Relaxed surfaces of V5Ge (P42/mmc)

Miller indices refer to the conventional cell with roughly a = 4.7 Å, c = 14.2 Å. A slab's termination, or an adsorbate's site, needn't be the most stable one. Unless it was free, the lattice is the bulk crystal's, which may come from another functional.

A (001) slab (8 Ge and 40 V atoms, net moment 3.1 μB), relaxed in r2SCAN:
48
Lattice="6.7048 0 0 0 6.7048 0 0 0 28.7581" pbc="T T F"
V 0 0 7.301
Ge 4.999 1.706 8.387
Ge 1.706 4.999 8.387
V 2.474 0.844 8.598
V 0.844 2.474 8.598
V 5.861 4.231 8.598
V 4.231 5.861 8.598
V 3.352 3.352 9.495
V 0 0 9.626
V 4.185 0.821 10.816
V 5.883 2.52 10.816
V 0.821 4.185 10.816
V 2.52 5.883 10.816
V 1.688 1.688 10.87
V 5.017 5.017 10.87
V 0 0 11.996
V 3.352 3.352 11.968
V 2.497 0.859 13.156
Ge 5.029 1.676 13.199
V 0.859 2.497 13.156
V 5.846 4.208 13.156
Ge 1.676 5.029 13.199
V 4.208 5.846 13.156
V 0 0 14.399
V 3.352 3.352 14.359
V 4.211 0.856 15.603
Ge 1.676 1.676 15.56
V 5.849 2.494 15.603
V 0.856 4.211 15.603
Ge 5.029 5.029 15.56
V 2.494 5.849 15.603
V 0 0 16.791
V 3.352 3.352 16.762
V 2.531 0.832 17.942
V 5.04 1.664 17.888
V 0.832 2.531 17.942
V 5.872 4.174 17.942
V 1.664 5.04 17.888
V 4.174 5.872 17.942
V 3.352 3.352 19.132
V 0 0 19.264
V 4.196 0.878 20.16
V 5.827 2.509 20.16
V 0.878 4.196 20.16
V 2.509 5.827 20.16
Ge 1.647 1.647 20.372
Ge 5.058 5.058 20.372
V 3.352 3.352 21.457

A (100) slab (12 Ge and 60 V atoms, net moment 8.5 μB), relaxed in r2SCAN with the first 27 atoms held:
72
Lattice="4.741 0 0 0 14.1981 0 0 0 28.737" pbc="T T F"
V 2.371 2.325 12.021
V 2.371 7.099 11.975
V 2.371 11.873 12.021
V 2.371 0 13.183
V 0 1.161 13.183
V 0 3.55 13.183
Ge 2.371 4.723 13.183
V 0 5.939 13.183
V 0 8.26 13.183
Ge 2.371 9.475 13.183
V 0 10.649 13.183
V 0 13.038 13.183
V 2.371 2.325 14.345
V 2.371 11.873 14.345
V 2.371 7.099 14.391
V 1.208 0 15.553
V 3.533 0 15.553
Ge 0 2.376 15.553
V 1.162 4.774 15.553
V 3.579 4.774 15.553
V 0 7.099 15.553
V 1.162 9.424 15.553
V 3.579 9.424 15.553
Ge 0 11.822 15.553
V 2.371 7.099 16.716
V 2.371 2.325 16.762
V 2.371 11.873 16.762
V 2.371 2.272 7.255
V 2.371 11.926 7.255
V 2.371 0 8.332
Ge 2.371 4.735 8.362
Ge 2.371 9.463 8.362
V 0 1.215 8.518
V 0 3.481 8.529
V 0 10.718 8.529
V 0 12.983 8.518
V 0 5.836 8.605
V 0 8.362 8.605
V 2.371 7.099 9.481
V 2.371 2.35 9.553
V 2.371 11.848 9.553
V 1.205 0 10.8
V 3.536 0 10.8
V 1.177 4.756 10.815
V 3.564 4.756 10.815
V 0 7.099 10.819
V 1.177 9.442 10.815
V 3.564 9.442 10.815
Ge 0 2.367 10.862
Ge 0 11.831 10.862
V 2.371 0 17.917
V 0 1.194 17.908
V 0 3.559 17.929
Ge 2.371 4.714 17.887
V 0 5.929 17.911
V 0 8.269 17.911
Ge 2.371 9.484 17.887
V 0 10.639 17.929
V 0 13.005 17.908
V 2.371 2.331 19.247
V 2.371 7.099 19.19
V 2.371 11.867 19.247
V 1.109 0 20.091
V 3.632 0 20.091
V 1.149 4.744 20.181
V 3.592 4.744 20.181
V 1.149 9.454 20.181
V 3.592 9.454 20.181
Ge 0 2.383 20.331
V 0 7.099 20.267
Ge 0 11.816 20.331
V 2.371 7.099 21.477

A (102) slab (12 Ge and 60 V atoms, net moment 15.2 μB), relaxed in r2SCAN with the first 29 atoms held:
72
Lattice="4.741 0 0 0 17.0733 0 0 0 26.3879" pbc="T T F"
V 1.162 3.887 11.187
V 3.579 3.887 11.187
V 0 8.209 11.223
Ge 0 12.467 11.215
V 0 16.746 11.223
V 2.371 6.596 11.542
V 2.371 9.174 11.867
V 2.371 11.753 12.192
V 0 1.603 12.512
Ge 0 5.882 12.519
V 0 10.139 12.512
V 1.162 14.461 12.547
V 3.579 14.461 12.547
V 2.371 17.04 12.872
Ge 2.371 2.613 13.187
V 2.371 5.253 13.553
V 0 3.589 13.839
V 1.208 7.858 13.839
V 3.533 7.858 13.839
V 0 12.126 13.839
V 0 16.394 13.839
V 2.371 10.462 14.125
Ge 2.371 13.102 14.49
V 2.371 15.749 14.805
V 1.162 1.254 15.13
V 3.579 1.254 15.13
V 0 5.576 15.165
Ge 0 9.834 15.158
V 0 14.113 15.165
V 0 10.839 7.359
V 2.371 9.484 7.693
V 2.371 11.853 7.92
V 2.371 14.629 8.23
Ge 0 8.51 8.596
V 0 12.745 8.62
V 1.297 0.061 8.723
V 3.444 0.061 8.723
V 0 4.049 8.713
V 2.371 2.668 8.855
Ge 2.371 5.276 9.226
V 2.371 7.929 9.614
V 0 14.764 9.848
V 0 1.962 9.867
V 0 6.2 9.915
V 1.198 10.506 9.92
V 3.543 10.506 9.92
V 2.371 13.116 10.09
Ge 2.371 15.719 10.622
V 2.371 1.314 10.854
V 2.371 3.936 15.49
V 2.371 6.57 15.776
V 2.371 9.12 16.194
Ge 0 3.257 16.443
V 0 7.554 16.426
V 1.188 11.8 16.488
V 3.553 11.8 16.488
V 0 16.053 16.496
V 2.371 14.376 16.83
Ge 2.371 17.062 17.103
V 2.371 2.602 17.535
V 1.222 5.277 17.67
V 3.519 5.277 17.67
V 0 1.014 17.8
V 0 9.486 17.789
V 0 13.684 17.82
V 2.371 7.713 18.137
Ge 2.371 10.407 18.474
V 2.371 13.022 18.789
V 1.206 15.616 18.917
V 3.535 15.616 18.917
Ge 0 7.144 18.96
V 0 11.624 18.994

A (210) slab (20 Ge and 100 V atoms, net moment 24 μB), relaxed in r2SCAN with the first 48 atoms held:
120
Lattice="10.6013 0 0 0 14.1981 0 0 0 24.6414" pbc="T T F"
V 2.1 0 10.481
V 2.141 4.774 10.46
V 2.141 9.424 10.46
V 6.361 0 11.001
Ge 6.361 4.723 11.001
Ge 6.361 9.475 11.001
V 0.02 0 11.521
V 10.58 4.774 11.541
V 10.58 9.424 11.541
V 6.88 2.325 12.04
V 1.58 7.099 12.04
V 6.88 11.873 12.04
V 4.241 1.161 12.061
V 1.601 2.325 12.082
Ge 9.541 2.376 12.061
V 4.241 3.55 12.061
V 4.241 5.939 12.061
V 6.901 7.099 12.081
V 9.541 7.099 12.061
V 4.241 8.26 12.061
V 4.241 10.649 12.061
Ge 9.541 11.822 12.061
V 1.601 11.873 12.082
V 4.241 13.038 12.061
V 8.461 0 12.601
V 8.502 4.774 12.58
V 8.502 9.424 12.58
V 2.12 0 13.121
Ge 2.12 4.723 13.121
Ge 2.12 9.475 13.121
V 6.381 0 13.641
V 6.34 4.774 13.661
V 6.34 9.424 13.661
V 0 1.161 14.181
V 2.64 2.325 14.16
V 7.961 2.325 14.202
Ge 5.301 2.376 14.181
V 0 3.55 14.181
V 0 5.939 14.181
V 2.66 7.099 14.201
V 5.301 7.099 14.181
V 7.941 7.099 14.161
V 0 8.26 14.181
V 0 10.649 14.181
Ge 5.301 11.822 14.181
V 2.64 11.873 14.16
V 7.961 11.873 14.202
V 0 13.038 14.181
V 8.539 4.705 7.374
V 8.539 9.493 7.374
V 8.676 0 7.472
V 4.755 7.099 7.731
V 4.628 2.286 7.831
Ge 7.372 2.343 7.754
V 10.032 2.305 7.792
V 7.391 7.099 7.794
V 9.881 7.099 7.812
V 4.628 11.912 7.831
Ge 7.372 11.855 7.754
V 10.032 11.893 7.792
V 2.089 1.256 7.927
V 2.084 3.436 7.948
V 2.084 10.762 7.948
V 2.089 12.942 7.927
V 2.103 5.871 7.989
V 2.103 8.328 7.989
V 6.378 0 8.433
V 6.435 4.731 8.38
V 6.435 9.467 8.38
V 0.025 0 8.853
Ge 10.585 4.718 8.92
Ge 10.585 9.48 8.92
V 4.253 0 9.331
V 4.263 4.705 9.366
V 4.263 9.493 9.366
V 5.827 7.099 9.838
V 8.486 1.169 9.934
V 0.51 2.344 9.9
V 5.814 2.335 9.921
V 8.461 3.54 9.933
V 8.472 5.932 9.934
V 0.5 7.099 9.907
V 3.216 7.099 9.883
V 8.472 8.266 9.934
V 8.461 10.658 9.933
V 0.51 11.855 9.9
V 5.814 11.863 9.921
V 8.486 13.029 9.934
Ge 3.193 2.357 10.02
Ge 3.193 11.841 10.02
V 4.218 4.758 14.661
V 4.218 9.44 14.661
V 4.212 0 14.784
Ge 8.455 4.717 15.183
Ge 8.455 9.482 15.183
V 8.488 0 15.263
V 2.11 0 15.736
V 2.109 4.717 15.794
V 2.109 9.481 15.794
V 6.409 1.211 16.212
V 6.349 3.488 16.235
V 6.347 5.89 16.183
V 6.347 8.309 16.183
V 6.349 10.71 16.235
V 6.409 12.987 16.212
Ge 1.106 2.348 16.342
V 3.793 2.322 16.331
V 9.037 2.313 16.334
V 1.163 7.099 16.281
V 9.191 7.099 16.317
Ge 1.106 11.85 16.342
V 3.793 11.876 16.331
V 9.037 11.885 16.334
V 3.923 7.099 16.374
V 10.387 0 16.676
V 10.501 4.713 16.69
V 10.501 9.485 16.69
Ge 4.302 4.717 17.238
Ge 4.302 9.481 17.238
V 4.307 0 17.378

A (001) slab (4 Ge and 20 V atoms, net moment 1.2 μB), relaxed in r2SCAN with the first 8 atoms held:
24
Lattice="4.741 0 0 0 4.741 0 0 0 27.5847" pbc="T T F"
V 0 0 11.99
Ge 2.371 0 13.206
V 1.162 2.371 13.154
V 3.579 2.371 13.154
V 0 0 14.379
V 2.371 1.162 15.604
Ge 0 2.371 15.552
V 2.371 3.579 15.604
V 0 0 7.275
Ge 2.371 0 8.405
V 1.142 2.371 8.579
V 3.599 2.371 8.579
V 0 0 9.632
V 2.371 1.204 10.818
V 2.371 3.537 10.818
V 0 2.371 10.861
V 0 0 16.775
V 2.371 0 17.918
V 1.192 2.371 17.905
V 3.549 2.371 17.905
V 0 0 19.245
V 2.371 1.265 20.102
V 2.371 3.476 20.102
Ge 0 2.371 20.317

A (101) slab (12 Ge and 60 V atoms, net moment 16.9 μB), relaxed in r2SCAN:
72
Lattice="4.741 0 0 0 14.9688 0 0 0 28.0508" pbc="T T F"
V 0.023 14.028 7.606
V 2.365 11.68 7.678
V 0 7.67 7.843
Ge 2.37 8.964 7.982
Ge 4.738 1.647 8.082
V 2.37 6.34 8.332
V 4.74 10.028 8.473
V 1.249 3.767 8.881
V 3.492 3.768 8.88
V 2.368 1.228 9.008
V 0 12.239 9.246
V 2.372 13.536 9.337
V 0 5.961 9.479
V 2.37 10.851 9.827
V 0 14.633 9.937
V 1.176 8.171 10.258
V 3.565 8.171 10.258
V 2.37 5.625 10.61
V 0 1.893 10.681
Ge 2.37 2.975 11.085
Ge 0 10.429 11.071
V 2.371 0.338 11.271
V 0 4.151 11.379
V 1.212 12.733 11.74
V 3.529 12.734 11.74
V 0 6.334 12.158
V 2.37 10.114 12.193
Ge 0 0.005 12.534
Ge 2.371 7.484 12.525
V 2.37 4.863 12.934
V 0 8.592 12.91
V 1.165 2.272 13.293
V 3.576 2.272 13.293
V 4.741 10.866 13.671
V 2.371 14.541 13.652
V 0 4.481 14.025
V 2.371 11.966 14.025
V 2.37 9.39 14.399
V 0.001 13.065 14.38
V 1.165 6.69 14.758
V 3.577 6.69 14.757
V 0 0.371 15.141
V 2.371 4.1 15.117
Ge 2.371 1.478 15.526
Ge 0 8.958 15.517
V 0 2.628 15.892
V 2.371 13.817 15.858
V 1.212 11.197 16.311
V 3.529 11.198 16.311
V 0 4.811 16.672
V 2.37 8.625 16.78
Ge 2.371 5.987 16.965
Ge 0 13.502 16.98
V 2.371 3.337 17.441
V 0 7.07 17.37
V 1.176 0.791 17.793
V 3.565 0.791 17.792
V 0 9.298 18.114
V 2.371 13.08 18.224
V 0 3.001 18.572
V 2.369 10.395 18.714
V 0 11.692 18.804
V 2.373 7.734 19.042
V 1.249 5.194 19.17
V 3.492 5.196 19.17
V 0.001 13.904 19.577
V 2.371 2.622 19.719
Ge 0.003 7.316 19.969
Ge 2.371 14.967 20.069
V 0 1.293 20.208
V 4.719 9.903 20.445
V 2.376 12.251 20.373

A (106) slab (20 Ge and 100 V atoms, net moment 7.1 μB), relaxed in r2SCAN with the first 33 atoms held:
120
Lattice="4.741 0 0 0 31.7927 0 0 0 25.1376" pbc="T T F"
V 2.371 8.493 10.975
V 2.371 19.068 11.033
V 2.371 29.628 10.958
Ge 2.371 2.109 11.506
Ge 2.371 12.715 11.523
V 2.371 23.309 11.515
V 2.371 27.549 11.996
V 2.371 6.332 12.054
V 2.371 16.989 12.071
V 1.162 10.572 12.536
V 3.579 10.572 12.536
V 1.162 0.011 12.61
V 3.579 0.011 12.61
V 0 2.652 12.593
V 0 5.291 12.573
V 0 7.931 12.553
V 0 13.239 12.573
Ge 0 15.885 12.564
V 0 18.548 12.593
V 1.208 21.188 12.573
V 3.533 21.188 12.573
V 0 23.827 12.553
Ge 0 26.491 12.582
V 0 29.136 12.573
V 2.371 4.251 13.092
V 2.371 25.386 13.076
V 2.371 14.826 13.15
Ge 2.371 8.473 13.641
V 2.371 19.067 13.632
Ge 2.371 29.66 13.623
V 2.371 23.307 14.113
V 2.371 2.09 14.171
V 2.371 12.747 14.188
V 2.371 31.759 7.278
Ge 2.371 21.071 7.387
V 2.371 14.908 7.797
V 2.371 4.244 7.927
V 2.371 25.591 8.011
Ge 0 3.132 8.228
V 0 0.462 8.34
V 0 5.741 8.317
V 0 10.97 8.276
V 0 13.798 8.328
V 0 16.31 8.333
V 0 21.542 8.267
Ge 0 24.304 8.293
V 0 26.988 8.257
V 1.077 19.076 8.428
V 3.664 19.076 8.428
V 1.145 8.474 8.525
V 3.596 8.474 8.525
V 1.131 29.654 8.469
V 3.61 29.654 8.469
V 2.371 2.14 8.873
V 2.371 12.852 8.916
V 2.371 23.282 8.859
Ge 2.371 6.34 9.422
Ge 2.371 16.98 9.411
V 2.371 27.564 9.376
V 2.371 0.007 9.825
V 2.371 10.6 9.832
V 2.371 21.238 9.953
V 0 12.203 10.337
V 0 1.577 10.419
V 1.166 14.834 10.434
V 3.575 14.834 10.434
V 0 17.492 10.441
V 0 22.779 10.427
V 1.2 25.412 10.442
V 3.541 25.412 10.442
V 0 28.062 10.416
V 1.157 4.233 10.454
V 3.584 4.233 10.454
V 0 6.865 10.484
V 0 9.555 10.473
Ge 0 20.152 10.515
Ge 0 30.745 10.528
Ge 0 11.64 14.615
Ge 0 22.221 14.632
V 0 1.03 14.667
V 0 3.729 14.671
V 1.153 6.37 14.688
V 3.588 6.37 14.688
V 0 9.019 14.733
V 0 14.319 14.724
V 1.2 16.962 14.708
V 3.541 16.962 14.708
V 0 19.593 14.72
V 0 24.882 14.706
V 1.166 27.542 14.713
V 3.575 27.542 14.713
V 0 30.177 14.809
V 2.371 21.133 15.194
V 2.371 10.577 15.31
V 2.371 31.785 15.311
Ge 2.371 4.265 15.728
Ge 2.371 25.395 15.735
V 2.371 14.81 15.753
V 2.371 29.527 16.229
V 2.371 8.451 16.25
V 2.371 19.093 16.291
V 1.136 2.128 16.617
V 3.605 2.128 16.617
V 1.141 12.717 16.675
V 3.6 12.717 16.675
V 1.077 23.297 16.718
V 3.664 23.297 16.718
V 0 4.846 16.792
V 0 10.189 16.804
V 0 26.069 16.809
V 0 28.582 16.82
Ge 0 7.469 16.92
V 0 15.384 16.874
Ge 0 18.07 16.858
V 0 20.83 16.878
V 0 31.418 16.867
V 2.371 16.777 17.138
V 2.371 6.374 17.222
V 2.371 27.468 17.352
Ge 2.371 21.303 17.759

A (114) slab (20 Ge and 100 V atoms, net moment 0.6 μB), relaxed in r2SCAN:
120
Lattice="6.7048 0 0 0 19.5296 0 0 0 26.7461" pbc="T T F"
V 5 3.97 7.386
V 0.637 0.817 7.55
V 3.275 1.738 7.742
V 6.042 10.451 7.656
V 3.416 11.559 7.779
V 1.116 3.491 7.923
V 5.73 13.228 7.965
Ge 1.746 9.6 8.111
Ge 4.971 19.395 8.123
V 2.633 16.219 8.337
V 3.997 6.472 8.368
V 6.594 7.605 8.463
V 0.1 17.444 8.473
V 4.293 9.188 8.79
V 2.387 18.948 8.787
Ge 1.635 5.734 9.023
Ge 5.076 15.525 8.961
V 5.871 2.34 9.071
V 0.842 12.078 9.087
V 3.371 3.669 9.259
V 3.333 13.44 9.281
V 5.779 5.143 9.43
V 0.936 14.902 9.474
V 1.645 1.695 9.695
V 5.046 11.478 9.708
V 2.541 8.033 10.018
V 4.151 17.792 10.002
V 0.003 9.429 10.099
V 6.686 19.191 10.118
V 4.162 1.131 10.33
V 2.519 10.903 10.319
Ge 5.047 7.423 10.596
Ge 1.661 17.176 10.588
V 0.84 3.961 10.73
V 5.898 13.755 10.7
V 3.363 15.167 10.922
V 3.369 5.431 10.957
V 0.844 6.915 11.176
V 5.855 16.679 11.159
Ge 5.023 3.427 11.35
Ge 1.688 13.187 11.358
V 4.196 9.754 11.528
V 2.51 19.511 11.525
V 6.688 1.403 11.703
V 0.018 11.174 11.706
V 2.496 2.842 11.884
V 4.203 12.612 11.883
V 1.683 9.195 12.158
V 5.008 18.947 12.161
V 5.857 5.709 12.403
V 0.854 15.469 12.392
V 3.337 7.176 12.586
V 3.37 16.924 12.581
V 5.898 8.595 12.794
V 0.803 18.353 12.785
Ge 1.669 5.133 12.979
Ge 5.04 14.892 12.971
V 4.195 1.662 13.156
V 2.521 11.424 13.163
V 0.001 3.138 13.373
V 0.008 12.903 13.373
V 4.195 4.614 13.59
V 2.521 14.381 13.583
Ge 1.669 1.142 13.767
Ge 5.04 10.913 13.775
V 0.803 7.452 13.961
V 5.898 17.21 13.952
V 3.37 8.881 14.165
V 3.337 18.629 14.161
V 5.857 0.567 14.343
V 0.854 10.336 14.354
V 5.008 6.858 14.585
V 1.683 16.61 14.588
V 2.496 3.434 14.862
V 4.203 13.194 14.864
V 6.688 4.873 15.043
V 0.018 14.632 15.04
V 2.51 6.294 15.221
V 4.196 16.051 15.218
Ge 5.023 2.849 15.397
Ge 1.688 12.618 15.388
V 5.855 9.126 15.587
V 0.844 18.89 15.57
V 3.369 0.844 15.79
V 3.363 10.638 15.825
V 0.84 2.314 16.016
V 5.898 12.05 16.047
Ge 1.661 8.629 16.158
Ge 5.047 18.382 16.151
V 4.162 5.144 16.416
V 2.519 14.903 16.427
V 6.686 6.615 16.628
V 0.003 16.376 16.647
V 4.151 8.013 16.744
V 2.541 17.772 16.728
V 5.046 14.328 17.039
V 1.645 4.581 17.051
V 5.779 1.132 17.317
V 0.936 10.903 17.273
V 3.371 2.607 17.487
V 3.333 12.365 17.465
Ge 1.635 0.542 17.723
V 5.871 3.936 17.675
V 0.842 13.728 17.659
Ge 5.076 10.28 17.786
V 2.387 6.858 17.959
V 4.293 16.617 17.956
V 0.1 8.361 18.273
V 6.594 18.201 18.283
V 2.633 9.586 18.409
V 3.997 19.334 18.378
Ge 4.971 6.411 18.623
Ge 1.746 16.205 18.635
V 1.116 2.784 18.823
V 5.73 12.577 18.781
V 3.275 4.538 19.004
V 3.416 14.246 18.967
V 6.042 15.354 19.09
V 0.637 5.458 19.196
V 5 2.306 19.36

A (211) slab (20 Ge and 100 V atoms, net moment 17.2 μB), relaxed in r2SCAN with the first 43 atoms held:
120
Lattice="10.6013 0 0 -4.2405 14.3556 0 0 0 24.7022" pbc="T T F"
V 2.1 1.019 10.446
V 4.241 11.784 10.436
V -0.021 5.898 10.789
V 4.241 9.422 10.788
V 1.58 8.271 10.94
V 6.361 1.096 10.96
V -1.06 8.274 10.96
V 6.901 8.277 10.98
V 4.241 7.126 11.131
V -2.099 10.65 11.13
V 0.02 1.173 11.474
V 4.241 4.763 11.484
V 6.88 3.549 11.644
Ge -1.06 3.603 11.657
V 1.601 3.555 11.686
Ge 2.12 10.78 11.657
V 4.241 2.4 11.837
V 8.502 6.051 11.817
V 4.241 0.105 12.18
V 6.34 10.809 12.2
V 2.64 13.306 12.331
Ge 2.12 6.08 12.359
V -2.64 13.312 12.372
Ge 5.301 13.258 12.359
V 8.461 1.332 12.543
V 0 12.098 12.533
V 6.34 6.211 12.886
V 0 9.735 12.885
V 7.941 8.584 13.037
V 2.12 1.409 13.057
V 2.66 8.59 13.077
V 5.301 8.587 13.057
V 0 7.439 13.228
V 4.261 10.963 13.227
V 6.381 1.486 13.571
V 0 5.076 13.581
V 2.64 3.862 13.741
Ge 5.301 3.916 13.754
V 7.961 3.868 13.783
Ge -2.12 11.094 13.754
V 0 2.714 13.934
V 4.261 6.364 13.914
V 0 0.418 14.277
V 8.682 0.559 7.471
V 4.626 2.755 7.48
Ge 7.373 2.909 7.472
V -0.568 3.013 7.452
V 2.134 4.389 7.499
Ge -0.052 10.191 7.594
V 2.031 1.935 7.723
V 6.506 5.418 7.739
V 4.331 10.215 8.121
Ge 3.155 12.617 8.118
V 0.383 12.711 8.115
V 5.834 12.72 8.114
V -2.096 13.841 8.069
Ge -0.102 5.524 8.176
V 6.399 0.691 8.456
V -2.108 11.515 8.456
V 4.337 5.445 8.749
V 3.13 7.838 8.743
V -2.124 9.083 8.723
V 0.026 0.811 8.815
V 5.743 7.856 8.766
V 0.411 7.972 8.769
V 2.135 10.353 9.026
V 8.466 6.877 9.113
V 4.25 0.859 9.328
V 8.45 4.489 9.407
V 0.485 3.303 9.506
V 5.806 3.271 9.538
Ge 3.168 3.266 9.631
Ge 6.381 10.455 9.613
V 8.5 2.103 9.73
V 2.146 5.749 9.734
V 0.013 10.515 10.148
V 4.254 14.135 10.065
V 1.571 12.941 10.215
V -3.733 12.97 10.208
Ge 6.362 5.782 10.322
Ge -1.051 12.968 10.312
V 2.118 11.13 14.318
Ge 8.488 6.401 14.411
Ge 1.048 13.58 14.394
V -1.578 13.627 14.473
V 3.749 13.618 14.487
V 6.383 12.425 14.642
V 4.207 1.654 14.673
V 2.125 6.485 14.974
V 6.379 10.043 14.967
V 8.491 1.748 15.174
V -1.59 8.939 15.226
V 1.06 8.897 15.171
V 3.771 8.862 15.239
V 6.394 7.724 15.319
V -0.007 11.306 15.342
V 6.386 5.311 15.565
V 2.108 1.82 15.652
Ge 4.269 11.397 15.823
V 3.812 4.115 15.927
Ge 1.09 4.237 15.868
V 9.036 4.274 15.911
V 6.403 3.038 15.958
V -0.075 6.702 15.974
V 6.38 0.671 16.277
V -2.194 11.543 16.319
Ge 4.375 6.597 16.542
V -0.435 13.97 16.537
V -0.202 1.98 16.573
V 2.107 12.726 16.619
Ge -3.139 13.974 16.631
V 4.78 13.979 16.572
V 2.191 10.257 16.907
V 8.316 6.951 17.021
V 2.205 7.841 17.2
V 5.094 9.097 17.233
V -0.379 9.225 17.227
V 7.508 9.38 17.241
V 4.235 2.013 17.3
V 6.349 11.697 17.275

A (101) slab (12 Ge and 60 V atoms, net moment 12 μB), relaxed in r2SCAN with the first 28 atoms held:
72
Lattice="4.741 0 0 0 14.9688 0 0 0 27.6833" pbc="T T F"
V 2.371 0.335 11.367
V 0 4.131 11.409
V 1.208 12.716 11.777
V 3.533 12.716 11.777
V 0 6.333 12.145
V 2.371 10.128 12.187
Ge 0 0.001 12.53
Ge 2.371 7.486 12.53
V 2.371 4.849 12.923
V 0 8.599 12.901
V 1.162 2.276 13.289
V 3.579 2.276 13.289
V 0 10.865 13.658
V 2.371 14.539 13.66
V 0 4.481 14.025
V 2.371 11.966 14.025
V 2.371 9.392 14.391
V 0 13.066 14.393
V 1.162 6.686 14.762
V 3.579 6.686 14.762
V 0 0.364 15.15
V 2.371 4.113 15.128
Ge 2.371 1.477 15.521
Ge 0 8.961 15.521
V 0 2.63 15.906
V 2.371 13.803 15.864
V 1.208 11.215 16.274
V 3.533 11.215 16.274
V 2.371 11.693 7.647
V 1.136 14.25 7.574
V 3.605 14.25 7.574
V 0 7.651 7.848
Ge 0 1.593 8.015
Ge 2.371 8.964 7.957
V 2.371 6.329 8.338
V 0 10.031 8.457
V 1.238 3.751 8.884
V 3.503 3.751 8.884
V 2.371 1.185 9.036
V 0 12.284 9.129
V 0 5.946 9.5
V 2.371 13.45 9.566
V 2.371 10.824 9.846
V 0 14.617 9.901
V 1.176 8.178 10.25
V 3.565 8.178 10.25
V 2.371 5.616 10.61
V 0 1.878 10.675
Ge 0 10.454 11.034
Ge 2.371 2.965 11.077
V 0 4.81 16.668
V 2.371 8.616 16.764
Ge 2.371 5.981 16.967
Ge 0 13.483 16.98
V 0 7.089 17.361
V 2.371 3.333 17.451
V 1.178 0.772 17.794
V 3.563 0.772 17.794
V 0 9.339 18.204
V 2.371 13.049 18.213
V 2.371 10.422 18.544
V 0 2.996 18.558
V 0 11.632 18.792
V 2.371 7.678 18.979
V 1.247 5.211 19.181
V 3.494 5.211 19.181
V 0 13.836 19.557
V 2.371 2.616 19.717
Ge 0 7.382 19.915
Ge 2.371 14.944 20.059
V 0 1.272 20.204
V 2.371 12.209 20.353

A (114) slab (20 Ge and 100 V atoms, net moment 0.4 μB), relaxed in r2SCAN with the first 44 atoms held:
120
Lattice="6.7048 0 0 0 19.5296 0 0 0 26.5024" pbc="T T F"
V 5.85 1.756 11.155
V 0.855 11.521 11.155
Ge 5.029 8.039 11.349
Ge 1.676 17.804 11.349
V 2.53 4.597 11.533
V 4.174 14.361 11.533
V 0 6.005 11.733
V 0 15.77 11.733
V 2.498 7.438 11.911
V 4.207 17.203 11.911
V 5.029 4.01 12.154
V 1.676 13.775 12.154
V 0.855 0.582 12.398
V 5.85 10.347 12.398
V 3.352 2.015 12.576
V 3.352 11.78 12.576
V 0.822 3.424 12.775
V 5.883 13.188 12.775
Ge 1.676 9.746 12.96
Ge 5.029 19.51 12.96
V 4.207 6.264 13.153
V 2.498 16.029 13.153
V 0 7.742 13.373
V 0 17.506 13.373
V 4.207 9.219 13.593
V 2.498 18.984 13.593
Ge 1.676 5.738 13.786
Ge 5.029 15.502 13.786
V 5.883 2.295 13.971
V 0.822 12.06 13.971
V 3.352 3.703 14.17
V 3.352 13.468 14.17
V 5.85 5.136 14.348
V 0.855 14.901 14.348
V 1.676 1.708 14.592
V 5.029 11.473 14.592
V 2.498 8.045 14.835
V 4.207 17.81 14.835
V 0 9.478 15.013
V 0 19.243 15.013
V 4.174 1.122 15.213
V 2.53 10.887 15.213
Ge 5.029 7.444 15.397
Ge 1.676 17.209 15.397
V 5.006 8.57 7.39
V 1.699 18.335 7.39
V 0.654 5.385 7.573
V 6.051 15.15 7.573
V 3.287 6.336 7.756
V 3.418 16.101 7.756
V 1.121 8.08 7.925
V 5.584 17.845 7.925
Ge 4.977 4.458 8.119
Ge 1.728 14.223 8.119
V 2.706 1.313 8.364
V 0.118 2.472 8.447
V 3.999 11.078 8.364
V 6.587 12.237 8.447
V 2.405 4.033 8.786
V 4.3 13.798 8.786
Ge 5.078 0.574 9.002
Ge 1.627 10.339 9.002
V 5.887 6.936 9.076
V 0.818 16.701 9.076
V 3.376 8.273 9.262
V 3.329 18.038 9.262
V 5.782 9.75 9.426
V 0.923 19.515 9.426
V 1.655 6.298 9.715
V 5.049 16.063 9.715
V 4.16 2.869 10.003
V 2.545 12.634 10.003
V 6.699 4.27 10.11
V 0.006 14.035 10.11
V 4.177 5.738 10.331
V 2.528 15.503 10.331
Ge 1.656 2.268 10.578
Ge 5.049 12.033 10.578
V 0.851 8.563 10.725
V 5.854 18.328 10.725
V 3.333 0.274 10.943
V 3.372 10.039 10.943
V 0.849 3.959 15.593
V 5.856 13.724 15.593
V 3.349 5.467 15.822
V 3.356 15.232 15.822
V 0.82 6.886 16.046
V 5.885 16.651 16.046
Ge 5.039 3.456 16.169
Ge 1.666 13.22 16.169
V 4.198 9.74 16.418
V 2.507 19.505 16.418
V 6.699 1.437 16.64
V 0.006 11.202 16.64
V 2.542 2.843 16.752
V 4.163 12.608 16.752
V 1.671 9.158 17.029
V 5.033 18.922 17.029
V 5.775 5.736 17.277
V 0.929 15.501 17.277
V 3.379 7.201 17.463
V 3.326 16.966 17.463
V 5.875 8.558 17.655
V 0.83 18.323 17.655
Ge 1.651 5.122 17.784
Ge 5.054 14.886 17.784
V 4.29 1.68 17.955
V 2.415 11.445 17.955
V 6.62 3.222 18.269
V 0.084 12.987 18.269
V 4.085 4.417 18.422
V 2.619 14.182 18.422
Ge 1.735 1.25 18.634
Ge 4.97 11.015 18.634
V 0.98 7.408 18.778
V 5.725 17.173 18.778
V 3.29 9.071 18.971
V 3.415 18.836 18.971
V 6.031 0.404 19.084
V 0.674 10.169 19.084
